Tl3Na6SbAs2O12 (I222)

Tl3Na6SbAs2O12 was built from RbNa2SbO4 (I-42m; itself a constructed crystal) by replacing 66.7% of the Sb by As in an ordered pattern, then replacing Rb by Tl.

Method
HSE06: hybrid DFT (VASP), gave the structure
r2SCAN: meta-GGA DFT (VASP), relaxed for itself
SevenNet-0: machine-learned potential, relaxed for itself

Computing times, on virtual CPUs of a shared Intel Xeon server
Method | k-points | One run
HSE06 (VASP) | 2×2×2 | 11 min on 16 CPUs
r2SCAN (VASP) | 4×4×4 | 3.6 min on 6 CPUs
mBJ (VASP) | 4×4×4 | 11 min on 4 CPUs
TASK (VASP) | 4×4×4 | 5.1 min on 4 CPUs
M05-2X (VASP) | 2×2×2 | 7.9 min on 16 CPUs
SevenNet-0 | n/a | under 1 s on 1 CPU
One run is the wall time to compute the 24-atom cell from scratch, at fixed geometry with those k-points, plus any analysis of its bands, orbitals and charges, which differs between methods. Semilocal runs correct the energies, forces and stresses of HSE06 (VASP) for a coarse k-mesh, and a single run's time leaves them out.

Spin-orbit coupling is left out of the properties listed below, though the crystal holds Sb and Tl. The HSE06 k-mesh is coarse, which can put its gap about 0.1 eV off.

Structure
data_Tl3Na6SbAs2O12
_symmetry_space_group_name_H-M 'I222'
_symmetry_Int_Tables_number 23
_cell_length_a 5.782
_cell_length_b 7.836
_cell_length_c 17.351
_cell_angle_alpha 90
_cell_angle_beta 90
_cell_angle_gamma 90
loop_
_atom_site_label
_atom_site_fract_x
_atom_site_fract_y
_atom_site_fract_z
O1 0.1663 0.3729 0.2243
O2 0.3243 0.1208 0.3898
O3 0.3117 0.1391 0.0625
Na1 0.0031 0.2417 0.6699
Na2 0 0.2668 0
Tl1 0 0 0.1652
Tl2 0 0 0.5
As1 0 0.5 0.1674
Sb1 0.5 0 0

Properties
Method | Band gap (eV) | Formation energy (eV/atom) | Volume per atom (Å³)
HSE06 | 3.86 | −1.485 | 16.38
r2SCAN | 2.98 | −1.616 | 15.90
SevenNet-0 | n/a | −1.486 | 17.01

In HSE06 the gap is indirect; the valence edge is mainly O p and Tl s. M05-2X typically makes a semiconductor's gap 2.1 eV too wide. The hybrid M05-2X in the program VASP disagrees on the band gap, giving 6.56 eV.

Stability
At 0 K, SevenNet-0 finds a vibration that is very soft or unstable.